Relaxed structures from a DFT study of these cases:
- isopropoxodimethylaluminium adsorbed on a full inhibitor layer of aniline (bound by aniline → C6H6N* + ½ H2; 2.0 per nm²) on bare W(110)
- the reaction AlMe2(OiPr) → AlC4H10O* + CH3* (AlMe2(OiPr) = isopropoxodimethylaluminium) at a full inhibitor layer of aniline (bound by aniline → C6H6N* + ½ H2; 2.0 per nm²) on bare W(110)
- isopropoxodimethylaluminium adsorbed on a full inhibitor layer of aniline (bound by aniline → C6H6N* + ½ H2; 2.0 per nm²), less one molecule per cell, on bare W(110)
- the reaction AlMe2(OiPr) → AlC4H10O* + CH3* (AlMe2(OiPr) = isopropoxodimethylaluminium) at a full inhibitor layer of aniline (bound by aniline → C6H6N* + ½ H2; 2.0 per nm²), less one molecule per cell, on bare W(110)

They can include metastable forms and reference structures, such as a clean host or a free molecule. Learned potentials proposed many of the starting structures, and made any amorphous part.

A slab (AlC23H31N3OW84), relaxed in r2SCAN+rVV10 with the first 42 atoms held:
143
Lattice="12.9382 0 0 -5.9863 11.47 0 0 0 25" pbc="T T F"
W 3.862 0.273 6
W 11.586 0.819 6
W 6.373 1.365 6
W 1.159 1.912 6
W 8.883 2.458 6
W 3.669 3.004 6
W -1.545 3.55 6
W 6.179 4.096 6
W 0.965 4.643 6
W 8.69 5.189 6
W 3.476 5.735 6
W -1.738 6.281 6
W 5.986 6.827 6
W 0.772 7.374 6
W 8.497 7.92 6
W 3.283 8.466 6
W -1.931 9.012 6
W 5.793 9.558 6
W 0.579 10.104 6
W -4.635 10.651 6
W 3.09 11.197 6
W 0 0 8.235
W 7.724 0.546 8.235
W 2.51 1.092 8.235
W 10.235 1.639 8.235
W 5.021 2.185 8.235
W -0.193 2.731 8.235
W 7.531 3.277 8.235
W 2.317 3.823 8.235
W 10.042 4.37 8.235
W 4.828 4.916 8.235
W -0.386 5.462 8.235
W 7.338 6.008 8.235
W 2.124 6.554 8.235
W -3.09 7.101 8.235
W 4.635 7.647 8.235
W -0.579 8.193 8.235
W 7.145 8.739 8.235
W 1.931 9.285 8.235
W -3.283 9.832 8.235
W 4.441 10.378 8.235
W -0.772 10.924 8.235
W 8.866 2.467 10.442
W 0.946 4.629 10.442
W 8.695 5.213 10.444
W -1.71 6.271 10.442
W 8.481 7.948 10.439
W 3.841 0.26 10.483
W 11.593 0.828 10.467
W 6.373 1.334 10.457
W 1.173 1.905 10.495
W 3.69 3.003 10.492
W -1.563 3.545 10.468
W 6.179 4.084 10.45
W 3.475 5.727 10.475
W 5.961 6.817 10.476
W 0.787 7.402 10.475
W 3.295 8.493 10.495
W -1.95 9.001 10.487
W 5.787 9.58 10.49
W 0.584 10.096 10.504
W -4.634 10.66 10.473
W 3.085 11.195 10.513
W 7.501 3.308 12.508
W -0.418 5.439 12.619
W 7.372 5.975 12.632
W 2.15 6.585 12.571
W -3.094 7 12.589
W 7.157 8.71 12.588
W -0.747 10.86 12.63
W 0.054 0.008 12.727
W 7.632 0.565 12.701
W 2.566 1.037 12.702
W 10.194 1.652 12.655
W 4.996 2.176 12.662
W -0.169 2.75 12.734
W 2.254 3.902 12.683
W 10.083 4.368 12.706
W 4.679 7.643 12.655
W -0.516 8.148 12.674
W 4.488 10.388 12.7
W 4.973 4.911 12.8
W -3.26 9.839 12.82
W 2.003 9.286 12.853
N 3.775 1.8 14.405
N 10.058 3.055 14.413
N -0.576 6.836 14.39
C 2.621 5.369 14.517
C 8.62 7.068 14.475
H 7.881 1.883 14.555
C 11.083 2.108 14.633
C 3.788 3.207 14.638
C 3.981 6.021 14.568
C -1.878 7.369 14.599
C 8.464 8.549 14.58
C 10.599 0.722 14.708
C -3.003 6.467 14.7
C 5.614 11.129 14.728
C 2.533 3.919 14.794
H 7.771 6.448 14.824
C 0.447 1.386 14.859
C -0.478 2.505 14.885
H 4.009 7.082 14.862
C -2.044 8.775 14.921
C 0.037 0.019 14.951
H 9.248 2.886 15.001
C 5.042 3.845 14.957
C 5.108 5.251 15.05
H 1.809 5.912 15.001
H 7.491 8.873 14.983
C -3.337 9.348 15.018
Al 0.693 10.858 15.046
H 4.19 1.229 15.137
H 0.104 7.116 15.091
O 1.871 9.468 15.084
H 5.316 10.153 15.116
H 1.462 1.578 15.187
H 10.061 5.492 15.161
H 9.69 0.558 15.261
C 7.508 1.201 15.346
H 5.886 3.252 15.281
H -1.227 9.281 15.405
H -5.281 10.788 15.423
H -0.284 3.354 15.534
H 1.813 3.56 15.521
H 5.953 5.741 15.513
H -3.468 10.224 15.641
H 6.606 1.676 15.732
H 3.586 8.611 15.764
H 8.244 1.179 16.153
C 2.659 9.003 16.195
H 1.674 7.067 16.304
H -1.504 11.178 16.536
C -0.469 10.852 16.695
H 3.628 10.887 16.714
C 1.924 7.906 16.947
H -0.542 9.9 17.228
C 3.02 10.111 17.172
H 5.958 0.1 17.396
H 1.005 8.3 17.386
H 2.122 10.563 17.6
H 2.549 7.519 17.754
H 3.598 9.681 17.992

A slab (AlC23H31N3OW84), relaxed in r2SCAN+rVV10 with the first 42 atoms held:
143
Lattice="12.9382 0 0 -5.9863 11.47 0 0 0 25" pbc="T T F"
W 3.862 0.273 6
W 11.586 0.819 6
W 6.373 1.365 6
W 1.159 1.912 6
W 8.883 2.458 6
W 3.669 3.004 6
W -1.545 3.55 6
W 6.179 4.096 6
W 0.965 4.643 6
W 8.69 5.189 6
W 3.476 5.735 6
W -1.738 6.281 6
W 5.986 6.827 6
W 0.772 7.374 6
W 8.497 7.92 6
W 3.283 8.466 6
W -1.931 9.012 6
W 5.793 9.558 6
W 0.579 10.104 6
W -4.635 10.651 6
W 3.09 11.197 6
W 0 0 8.235
W 7.724 0.546 8.235
W 2.51 1.092 8.235
W 10.235 1.639 8.235
W 5.021 2.185 8.235
W -0.193 2.731 8.235
W 7.531 3.277 8.235
W 2.317 3.823 8.235
W 10.042 4.37 8.235
W 4.828 4.916 8.235
W -0.386 5.462 8.235
W 7.338 6.008 8.235
W 2.124 6.554 8.235
W -3.09 7.101 8.235
W 4.635 7.647 8.235
W -0.579 8.193 8.235
W 7.145 8.739 8.235
W 1.931 9.285 8.235
W -3.283 9.832 8.235
W 4.441 10.378 8.235
W -0.772 10.924 8.235
W 8.482 7.94 10.447
W 3.848 0.26 10.488
W 11.593 0.826 10.475
W 6.382 1.348 10.456
W 1.175 1.906 10.5
W 8.861 2.46 10.463
W 3.688 3.013 10.503
W -1.565 3.544 10.47
W 6.177 4.092 10.462
W 0.946 4.638 10.45
W 8.68 5.197 10.466
W 3.473 5.734 10.479
W -1.715 6.271 10.452
W 5.968 6.813 10.484
W 0.774 7.385 10.459
W 3.312 8.48 10.455
W -1.951 8.989 10.486
W 5.797 9.581 10.491
W 0.567 10.104 10.453
W -4.631 10.661 10.473
W 3.108 11.199 10.478
W 4.989 2.157 12.642
W 7.512 3.273 12.583
W -0.427 5.45 12.631
W 2.136 6.608 12.605
W -3.102 6.994 12.613
W 4.666 7.647 12.634
W 7.155 8.711 12.587
W 1.961 9.316 12.626
W -0.752 10.869 12.575
W 7.653 0.555 12.712
W 2.553 1.06 12.712
W 10.214 1.642 12.671
W -0.17 2.755 12.741
W 2.229 3.936 12.71
W 10.093 4.352 12.715
W 7.37 5.958 12.658
W -0.5 8.156 12.704
W 4.462 10.4 12.733
W -5.942 11.467 12.734
W 4.938 4.894 12.818
W -3.275 9.85 12.789
N 3.765 1.898 14.383
N 10.094 3.058 14.423
N -0.568 6.833 14.404
C 8.648 7.121 14.523
C 7.387 1.778 14.586
C 11.108 2.102 14.641
C 3.736 3.321 14.606
C 2.524 5.455 14.573
C 3.889 6.122 14.57
C -1.845 7.417 14.616
C -4.416 8.606 14.584
C 10.604 0.717 14.734
H 7.452 2.912 14.659
C -2.98 6.533 14.748
C 5.625 11.123 14.739
C 0.468 1.38 14.849
C 2.46 3.993 14.819
C 0.051 0.013 14.95
C -0.455 2.499 14.891
H 7.793 6.526 14.893
H 3.904 7.178 14.898
C -1.966 8.851 14.878
H 9.284 2.885 15.004
C 4.96 3.969 15.016
H 7.551 8.952 14.969
C -3.274 9.419 14.99
H 6.442 1.548 15.08
C 5.01 5.365 15.08
H 1.753 5.988 15.138
H 0.133 7.099 15.092
H 5.319 10.157 15.146
H 4.111 1.35 15.169
H 1.484 1.571 15.176
H -2.846 5.557 15.203
Al 2.13 9.681 15.177
H 8.174 1.453 15.277
H -1.136 9.367 15.346
H 9.738 0.563 15.379
H 5.765 3.375 15.416
H -5.267 10.788 15.431
H -0.262 3.345 15.543
H 5.846 5.876 15.535
H 1.78 3.613 15.575
H -3.405 10.295 15.612
O 3.483 9.017 16.076
H 0.042 10.981 16.055
C 0.859 10.424 16.524
H 0.408 9.649 17.155
H 1.365 11.115 17.21
H 5.42 7.722 17.324
H 3.914 6.802 17.462
C 3.664 8.952 17.479
H 5.382 10.264 17.533
H 3.834 11.098 17.722
C 4.442 7.69 17.815
H 2.684 8.901 17.978
C 4.388 10.194 17.983
H 4.6 7.596 18.892
H 4.503 10.165 19.069

A slab (AlC23H31N3OW84), relaxed in r2SCAN+rVV10 with the first 42 atoms held:
143
Lattice="12.9382 0 0 -5.9863 11.47 0 0 0 25" pbc="T T F"
W 3.862 0.273 6
W 11.586 0.819 6
W 6.373 1.365 6
W 1.159 1.912 6
W 8.883 2.458 6
W 3.669 3.004 6
W -1.545 3.55 6
W 6.179 4.096 6
W 0.965 4.643 6
W 8.69 5.189 6
W 3.476 5.735 6
W -1.738 6.281 6
W 5.986 6.827 6
W 0.772 7.374 6
W 8.497 7.92 6
W 3.283 8.466 6
W -1.931 9.012 6
W 5.793 9.558 6
W 0.579 10.104 6
W -4.635 10.651 6
W 3.09 11.197 6
W 0 0 8.235
W 7.724 0.546 8.235
W 2.51 1.092 8.235
W 10.235 1.639 8.235
W 5.021 2.185 8.235
W -0.193 2.731 8.235
W 7.531 3.277 8.235
W 2.317 3.823 8.235
W 10.042 4.37 8.235
W 4.828 4.916 8.235
W -0.386 5.462 8.235
W 7.338 6.008 8.235
W 2.124 6.554 8.235
W -3.09 7.101 8.235
W 4.635 7.647 8.235
W -0.579 8.193 8.235
W 7.145 8.739 8.235
W 1.931 9.285 8.235
W -3.283 9.832 8.235
W 4.441 10.378 8.235
W -0.772 10.924 8.235
W 6.372 1.343 10.436
W 8.867 2.475 10.437
W 0.943 4.633 10.442
W -1.715 6.269 10.441
W 8.478 7.944 10.44
W 3.853 0.26 10.502
W 11.594 0.825 10.464
W 1.179 1.909 10.498
W 3.685 3.014 10.502
W -1.564 3.542 10.471
W 6.179 4.085 10.46
W 8.693 5.208 10.453
W 3.475 5.732 10.483
W 5.96 6.812 10.481
W 0.784 7.404 10.473
W 3.292 8.494 10.493
W -1.949 9.002 10.493
W 5.789 9.574 10.49
W 0.573 10.09 10.5
W -4.632 10.661 10.472
W 3.096 11.183 10.488
W 7.505 3.271 12.529
W 7.656 0.542 12.601
W -0.428 5.433 12.613
W 7.37 5.962 12.639
W 2.14 6.61 12.572
W -3.101 6.993 12.588
W 7.156 8.708 12.582
W 0.052 0.018 12.715
W 2.561 1.056 12.701
W 10.174 1.642 12.659
W 5.042 2.151 12.657
W -0.182 2.75 12.733
W 2.226 3.939 12.701
W 10.073 4.357 12.722
W 4.677 7.639 12.661
W -0.532 8.146 12.675
W 4.475 10.384 12.69
W -0.739 10.871 12.656
W 4.954 4.894 12.823
W -3.269 9.849 12.8
W 1.968 9.317 12.888
N 3.759 1.882 14.347
N 9.985 2.989 14.429
N -0.558 6.803 14.375
C 2.596 5.433 14.546
C 8.64 7.057 14.476
C 3.779 3.286 14.598
C 3.979 6.056 14.567
C -1.853 7.343 14.596
C -4.436 8.54 14.571
C 10.596 0.656 14.705
C 11.021 2.061 14.669
C -2.985 6.449 14.694
C 5.66 11.11 14.716
C 2.512 3.977 14.799
H 7.785 6.446 14.829
H 4.026 7.127 14.835
C 0.066 0.043 14.942
C 0.423 1.423 14.864
C -0.546 2.5 14.889
H 9.131 2.74 14.921
C -1.993 8.759 14.876
C 5.025 3.892 15.002
H 7.535 8.876 14.979
C -3.294 9.341 14.988
H 4.136 1.315 15.097
C 5.096 5.291 15.088
H 1.818 5.958 15.107
H 0.129 7.058 15.079
O 1.689 9.488 15.075
H 5.409 10.125 15.093
H 9.683 0.43 15.231
H 1.43 1.655 15.189
H 10.074 5.47 15.15
Al 0.98 11.201 15.185
H 5.851 3.265 15.321
H -1.152 9.269 15.321
H -5.224 10.831 15.402
H -0.367 3.37 15.511
H 5.943 5.787 15.54
H 1.831 3.61 15.561
H 2.195 7.633 15.729
H -3.43 10.182 15.654
H -1.758 11.156 15.663
H 4.219 8.961 15.848
C 2.122 8.637 16.151
C -0.798 11.302 16.153
H 7.524 1.903 16.444
H 5.2 0.842 16.585
C 7.872 0.872 16.595
C 3.492 9.039 16.657
H 8.944 0.929 16.78
H 0.105 8.363 16.929
H 3.484 10.066 17.029
H -0.786 10.624 17.012
C 1.108 8.613 17.282
H 7.412 0.552 17.539
H 3.807 8.375 17.465
H 1.063 9.58 17.787
H 1.405 7.863 18.017

A slab (AlC23H31N3OW84), relaxed in r2SCAN+rVV10 with the first 42 atoms held:
143
Lattice="12.9382 0 0 -5.9863 11.47 0 0 0 25" pbc="T T F"
W 3.862 0.273 6
W 11.586 0.819 6
W 6.373 1.365 6
W 1.159 1.912 6
W 8.883 2.458 6
W 3.669 3.004 6
W -1.545 3.55 6
W 6.179 4.096 6
W 0.965 4.643 6
W 8.69 5.189 6
W 3.476 5.735 6
W -1.738 6.281 6
W 5.986 6.827 6
W 0.772 7.374 6
W 8.497 7.92 6
W 3.283 8.466 6
W -1.931 9.012 6
W 5.793 9.558 6
W 0.579 10.104 6
W -4.635 10.651 6
W 3.09 11.197 6
W 0 0 8.235
W 7.724 0.546 8.235
W 2.51 1.092 8.235
W 10.235 1.639 8.235
W 5.021 2.185 8.235
W -0.193 2.731 8.235
W 7.531 3.277 8.235
W 2.317 3.823 8.235
W 10.042 4.37 8.235
W 4.828 4.916 8.235
W -0.386 5.462 8.235
W 7.338 6.008 8.235
W 2.124 6.554 8.235
W -3.09 7.101 8.235
W 4.635 7.647 8.235
W -0.579 8.193 8.235
W 7.145 8.739 8.235
W 1.931 9.285 8.235
W -3.283 9.832 8.235
W 4.441 10.378 8.235
W -0.772 10.924 8.235
W 0.946 4.632 10.435
W -1.721 6.274 10.448
W 8.482 7.939 10.44
W 3.839 0.274 10.453
W 11.594 0.824 10.471
W 6.387 1.349 10.451
W 1.17 1.905 10.494
W 8.865 2.462 10.459
W 3.69 3.017 10.494
W -1.569 3.541 10.466
W 6.179 4.096 10.458
W 8.686 5.197 10.466
W 3.474 5.739 10.481
W 5.967 6.813 10.488
W 0.78 7.404 10.472
W 3.301 8.493 10.489
W -1.953 9.005 10.471
W 5.795 9.573 10.497
W 0.593 10.087 10.482
W -4.631 10.659 10.468
W 3.095 11.177 10.508
W 4.988 2.161 12.635
W 7.521 3.279 12.576
W -0.408 5.425 12.595
W 2.148 6.615 12.564
W -3.097 7.041 12.631
W 7.18 8.706 12.59
W -0.768 10.899 12.563
W 7.615 0.569 12.694
W 2.561 1.047 12.696
W 10.219 1.638 12.655
W -0.169 2.742 12.732
W 2.235 3.922 12.688
W 10.101 4.37 12.729
W 7.377 5.954 12.654
W 4.663 7.643 12.664
W -0.572 8.159 12.676
W 4.46 10.386 12.72
W -5.922 11.452 12.722
W 4.95 4.901 12.822
W -3.231 9.851 12.762
W 1.937 9.318 12.862
N -0.477 6.719 14.337
N 3.769 1.861 14.366
N 10.128 3.018 14.408
C 2.558 5.413 14.518
C 7.419 1.826 14.553
C 11.156 2.069 14.602
H 7.508 2.954 14.649
C 3.749 3.275 14.602
C 3.922 6.072 14.567
C 8.77 6.987 14.553
C -1.748 7.279 14.62
C -4.221 8.469 14.555
C 10.644 0.682 14.701
C -2.867 6.341 14.675
C 5.664 11.089 14.736
C 0.511 1.334 14.842
C 2.476 3.959 14.791
H 7.69 8.832 14.795
C -0.411 2.46 14.878
H 7.877 6.437 14.9
H 3.941 7.139 14.854
H 9.337 2.847 15.015
C 4.974 3.918 15.014
H 1.756 5.948 15.027
H 0.237 7.016 14.997
C -3.093 9.296 14.996
O 1.463 9.306 15.041
Al -0.31 9.911 15.047
C -5.899 11.442 14.954
H 4.156 1.289 15.113
H 6.486 1.586 15.056
H -2.747 5.35 15.11
C 5.032 5.314 15.096
H 5.364 10.113 15.121
H 1.527 1.524 15.167
H 8.225 1.471 15.204
H 9.783 0.55 15.345
H 5.778 3.319 15.408
C -1.826 8.557 15.406
H -5.219 10.732 15.399
H -0.225 3.299 15.541
H 1.788 3.597 15.549
H 5.876 5.816 15.547
H -3.35 10.154 15.612
H 3.356 8.967 15.689
C 2.378 9.16 16.146
H 2.373 11.312 16.359
H 2.043 7.035 16.516
H -1.867 8.305 16.485
C -0.678 11.148 16.576
H -1.733 11.445 16.576
H 5.914 0.576 16.713
C 1.97 7.993 17.028
C 2.465 10.428 16.985
H 0.942 8.132 17.377
H -0.56 10.546 17.487
H 3.425 10.466 17.505
H 1.671 10.469 17.73
H 2.616 7.947 17.908

A slab (AlC23H31N3OW84), relaxed in r2SCAN+rVV10 with the first 42 atoms held:
143
Lattice="12.9382 0 0 -5.9863 11.47 0 0 0 25" pbc="T T F"
W 3.862 0.273 6
W 11.586 0.819 6
W 6.373 1.365 6
W 1.159 1.912 6
W 8.883 2.458 6
W 3.669 3.004 6
W -1.545 3.55 6
W 6.179 4.096 6
W 0.965 4.643 6
W 8.69 5.189 6
W 3.476 5.735 6
W -1.738 6.281 6
W 5.986 6.827 6
W 0.772 7.374 6
W 8.497 7.92 6
W 3.283 8.466 6
W -1.931 9.012 6
W 5.793 9.558 6
W 0.579 10.104 6
W -4.635 10.651 6
W 3.09 11.197 6
W 0 0 8.235
W 7.724 0.546 8.235
W 2.51 1.092 8.235
W 10.235 1.639 8.235
W 5.021 2.185 8.235
W -0.193 2.731 8.235
W 7.531 3.277 8.235
W 2.317 3.823 8.235
W 10.042 4.37 8.235
W 4.828 4.916 8.235
W -0.386 5.462 8.235
W 7.338 6.008 8.235
W 2.124 6.554 8.235
W -3.09 7.101 8.235
W 4.635 7.647 8.235
W -0.579 8.193 8.235
W 7.145 8.739 8.235
W 1.931 9.285 8.235
W -3.283 9.832 8.235
W 4.441 10.378 8.235
W -0.772 10.924 8.235
W 0.942 4.635 10.441
W -1.716 6.273 10.445
W 8.481 7.941 10.442
W 3.843 0.263 10.475
W 11.598 0.828 10.471
W 6.382 1.353 10.453
W 1.173 1.905 10.497
W 8.861 2.46 10.46
W 3.69 3.012 10.495
W -1.564 3.547 10.466
W 6.173 4.092 10.453
W 8.679 5.195 10.46
W 3.473 5.734 10.476
W 5.96 6.813 10.483
W 0.776 7.397 10.462
W 3.297 8.497 10.487
W -1.956 8.998 10.483
W 5.795 9.578 10.49
W 0.59 10.099 10.489
W -4.628 10.657 10.478
W 3.101 11.194 10.494
W 4.988 2.163 12.634
W 7.505 3.276 12.585
W -0.42 5.456 12.623
W 7.371 5.957 12.647
W 2.135 6.585 12.555
W -3.101 7.001 12.599
W 4.672 7.644 12.649
W 7.155 8.708 12.588
W -0.763 10.863 12.603
W 0.054 0.001 12.733
W 7.633 0.566 12.742
W 2.562 1.049 12.701
W 10.222 1.647 12.66
W -0.168 2.756 12.735
W 2.234 3.914 12.692
W 10.101 4.367 12.705
W -0.527 8.165 12.672
W 4.488 10.395 12.707
W 4.945 4.897 12.823
W 2.017 9.307 12.772
W -3.266 9.843 12.813
N 3.777 1.887 14.376
N 10.128 3.09 14.411
N -0.561 6.878 14.402
C 2.527 5.425 14.509
C 3.89 6.092 14.536
C 8.632 7.068 14.491
C 7.442 1.864 14.603
C 11.138 2.131 14.625
H 7.516 3.024 14.58
C 3.745 3.305 14.6
C -1.864 7.408 14.609
C 8.473 8.549 14.572
C 10.614 0.758 14.715
C -2.982 6.489 14.71
C 5.612 11.149 14.738
C 0.483 1.372 14.848
C 2.463 3.973 14.796
H 3.907 7.165 14.799
Al 0.694 10.565 14.844
C -0.423 2.509 14.885
H 7.788 6.445 14.85
H 7.483 8.872 14.94
C 0.041 0.014 14.957
H 9.324 2.928 15.002
C 4.96 3.962 15.026
H 1.718 5.967 15.005
C -2.051 8.8 14.994
C -3.349 9.357 15.044
H 4.156 1.333 15.14
H 6.498 1.72 15.126
C 5.002 5.357 15.093
H 0.135 7.205 15.073
H 5.3 10.177 15.127
H 1.503 1.548 15.171
H -2.838 5.518 15.173
O 1.685 9.095 15.181
H 9.722 0.628 15.313
H 8.222 1.649 15.346
H 5.77 3.377 15.429
H -5.29 10.772 15.43
H -0.222 3.353 15.537
H 5.834 5.877 15.547
H 1.786 3.606 15.561
H -1.27 9.288 15.557
H 3.631 8.812 15.721
H -3.506 10.236 15.655
C 2.668 8.976 16.223
H -1.249 11.445 16.391
C -0.209 11.132 16.536
H 2.792 11.137 16.499
H 2.354 6.845 16.583
H 6.295 0.489 17.032
C 2.333 7.793 17.116
C 2.797 10.222 17.092
H -0.241 10.307 17.255
H 1.338 7.932 17.547
H 3.746 10.192 17.634
H 1.989 10.286 17.821
H 3.051 7.728 17.938

A slab (AlC17H25N2OW84), relaxed in r2SCAN+rVV10 with the first 42 atoms held:
130
Lattice="12.9382 0 0 -5.9863 11.47 0 0 0 25" pbc="T T F"
W 3.862 0.273 6
W 11.586 0.819 6
W 6.373 1.365 6
W 1.159 1.912 6
W 8.883 2.458 6
W 3.669 3.004 6
W -1.545 3.55 6
W 6.179 4.096 6
W 0.965 4.643 6
W 8.69 5.189 6
W 3.476 5.735 6
W -1.738 6.281 6
W 5.986 6.827 6
W 0.772 7.374 6
W 8.497 7.92 6
W 3.283 8.466 6
W -1.931 9.012 6
W 5.793 9.558 6
W 0.579 10.104 6
W -4.635 10.651 6
W 3.09 11.197 6
W 0 0 8.235
W 7.724 0.546 8.235
W 2.51 1.092 8.235
W 10.235 1.639 8.235
W 5.021 2.185 8.235
W -0.193 2.731 8.235
W 7.531 3.277 8.235
W 2.317 3.823 8.235
W 10.042 4.37 8.235
W 4.828 4.916 8.235
W -0.386 5.462 8.235
W 7.338 6.008 8.235
W 2.124 6.554 8.235
W -3.09 7.101 8.235
W 4.635 7.647 8.235
W -0.579 8.193 8.235
W 7.145 8.739 8.235
W 1.931 9.285 8.235
W -3.283 9.832 8.235
W 4.441 10.378 8.235
W -0.772 10.924 8.235
W 6.381 1.345 10.439
W 8.873 2.475 10.443
W 0.935 4.635 10.448
W 3.858 0.29 10.469
W 11.593 0.823 10.478
W 1.166 1.906 10.509
W 3.678 3.013 10.503
W -1.569 3.539 10.471
W 6.183 4.079 10.459
W 8.693 5.201 10.459
W 3.464 5.73 10.476
W -1.739 6.289 10.474
W 5.966 6.814 10.485
W 0.775 7.402 10.473
W 8.491 7.915 10.465
W 3.295 8.477 10.482
W -1.932 9.016 10.466
W 5.802 9.57 10.493
W 0.575 10.079 10.484
W -4.62 10.66 10.469
W 3.09 11.195 10.485
W 7.5 3.264 12.525
W 7.675 0.538 12.604
W -0.427 5.423 12.57
W 7.375 5.997 12.634
W 2.102 6.574 12.593
W -3.109 7.086 12.635
W 4.681 7.628 12.643
W 7.178 8.69 12.605
W -3.251 9.832 12.604
W -0.761 10.9 12.602
W 2.573 1.047 12.71
W 10.171 1.649 12.677
W 5.033 2.149 12.682
W 2.232 3.918 12.719
W 10.08 4.384 12.71
W 1.985 9.283 12.747
W 4.501 10.387 12.695
W -0.181 2.724 12.755
W 4.956 4.886 12.773
W -0.611 8.147 12.767
W -5.927 11.442 12.766
N 3.783 1.837 14.408
N 10.016 3.085 14.432
C 4.069 6.048 14.545
C 2.688 5.434 14.558
C 11.002 2.102 14.685
C 3.82 3.245 14.654
H 3.102 9.044 14.729
C 5.511 11.121 14.739
C 10.497 0.729 14.767
C 2.573 3.978 14.826
H 4.132 7.113 14.848
C 0.375 1.339 14.932
C -0.537 2.469 14.905
H 9.16 2.901 14.948
O -0.508 8.057 14.92
Al 0.269 9.722 14.901
C 5.092 3.855 14.956
C 5.208 5.263 14.997
H -3.1 6.95 15.012
C 6.899 11.45 14.995
H 4.183 1.257 15.141
H 1.915 6.026 15.063
H 5.208 10.143 15.124
H -1.038 5.464 15.195
H 9.587 0.564 15.338
H 1.387 1.533 15.27
H 5.924 3.225 15.254
C 2.202 9.286 15.324
H 6.089 5.748 15.4
H -5.377 10.713 15.429
H -0.324 3.323 15.541
H 1.861 3.624 15.567
H -3.004 8.634 15.612
C -2.727 7.601 15.826
H 2.5 10.137 15.945
C -1.232 7.449 15.998
H 2.043 8.409 15.966
C -0.814 5.998 16.131
H 5.909 0.373 16.34
H 0.252 5.911 16.349
H -1.566 10.877 16.346
C -0.473 10.822 16.374
H -3.254 7.27 16.726
H -1.374 5.505 16.929
H -0.932 7.993 16.905
H -0.196 10.409 17.351

A slab (AlC17H25N2OW84), relaxed in r2SCAN+rVV10 with the first 42 atoms held:
130
Lattice="12.9382 0 0 -5.9863 11.47 0 0 0 25" pbc="T T F"
W 3.862 0.273 6
W 11.586 0.819 6
W 6.373 1.365 6
W 1.159 1.912 6
W 8.883 2.458 6
W 3.669 3.004 6
W -1.545 3.55 6
W 6.179 4.096 6
W 0.965 4.643 6
W 8.69 5.189 6
W 3.476 5.735 6
W -1.738 6.281 6
W 5.986 6.827 6
W 0.772 7.374 6
W 8.497 7.92 6
W 3.283 8.466 6
W -1.931 9.012 6
W 5.793 9.558 6
W 0.579 10.104 6
W -4.635 10.651 6
W 3.09 11.197 6
W 0 0 8.235
W 7.724 0.546 8.235
W 2.51 1.092 8.235
W 10.235 1.639 8.235
W 5.021 2.185 8.235
W -0.193 2.731 8.235
W 7.531 3.277 8.235
W 2.317 3.823 8.235
W 10.042 4.37 8.235
W 4.828 4.916 8.235
W -0.386 5.462 8.235
W 7.338 6.008 8.235
W 2.124 6.554 8.235
W -3.09 7.101 8.235
W 4.635 7.647 8.235
W -0.579 8.193 8.235
W 7.145 8.739 8.235
W 1.931 9.285 8.235
W -3.283 9.832 8.235
W 4.441 10.378 8.235
W -0.772 10.924 8.235
W 6.376 1.335 10.448
W 8.865 2.479 10.443
W 0.938 4.625 10.449
W 0.781 7.367 10.435
W 3.855 0.275 10.495
W 11.59 0.831 10.479
W 1.166 1.904 10.512
W 3.68 3.004 10.504
W -1.564 3.554 10.477
W 6.18 4.075 10.458
W 8.698 5.213 10.461
W 3.473 5.722 10.471
W -1.746 6.289 10.473
W 5.969 6.814 10.477
W 8.501 7.926 10.48
W 3.301 8.478 10.466
W -1.941 9.018 10.484
W 5.8 9.576 10.495
W 0.587 10.088 10.454
W -4.627 10.663 10.481
W 3.1 11.206 10.472
W 7.495 3.261 12.521
W 7.682 0.513 12.605
W -0.448 5.449 12.635
W 7.359 6.012 12.62
W 2.146 6.573 12.569
W -0.469 8.104 12.647
W 7.119 8.711 12.582
W 1.972 9.288 12.613
W 2.557 1.033 12.72
W 10.161 1.674 12.665
W 5.025 2.126 12.685
W 2.231 3.911 12.71
W 10.068 4.435 12.706
W -3.15 7.11 12.693
W 4.668 7.634 12.669
W -3.247 9.841 12.696
W 4.439 10.39 12.713
W -0.729 10.842 12.665
W -0.195 2.747 12.76
W 4.956 4.878 12.772
W -5.967 11.463 12.764
N 3.767 1.821 14.409
N 9.958 3.123 14.414
C 4.061 6.033 14.548
C 3.813 3.23 14.647
C 2.681 5.42 14.558
H -0.309 5.726 14.601
C -0.495 6.87 14.622
O -3.111 8.481 14.614
C 10.93 2.135 14.69
C 10.417 0.766 14.773
C 2.567 3.963 14.819
H 4.115 7.103 14.843
Al -1.425 9.3 14.804
C 5.421 11.155 14.754
C 0.297 1.364 14.943
C -0.608 2.497 14.911
H 9.092 2.943 14.916
C 12.794 0.011 14.992
C 5.086 3.838 14.951
C 5.198 5.246 15
H 4.167 1.236 15.137
H 1.929 6.003 15.098
H 7.839 8.494 15.109
H 5.109 10.176 15.13
H -1.397 6.87 15.247
H 0.351 7.181 15.247
H 9.49 0.596 15.314
H 1.31 1.548 15.282
H 5.916 3.207 15.253
H 6.081 5.729 15.402
H 8.732 6.211 15.443
H -5.478 10.739 15.414
H -0.395 3.353 15.546
H 1.86 3.608 15.564
C -4.143 8.356 15.645
C 8.831 6.964 16.232
H -3.745 10.395 16.274
C -0.748 9.513 16.637
H 0.341 9.607 16.559
C -3.981 9.422 16.713
H -3.164 6.793 16.759
H 8.014 6.844 16.948
H -1.112 10.413 17.141
H -0.958 8.66 17.29
H -4.912 9.518 17.275
H -3.188 9.163 17.412
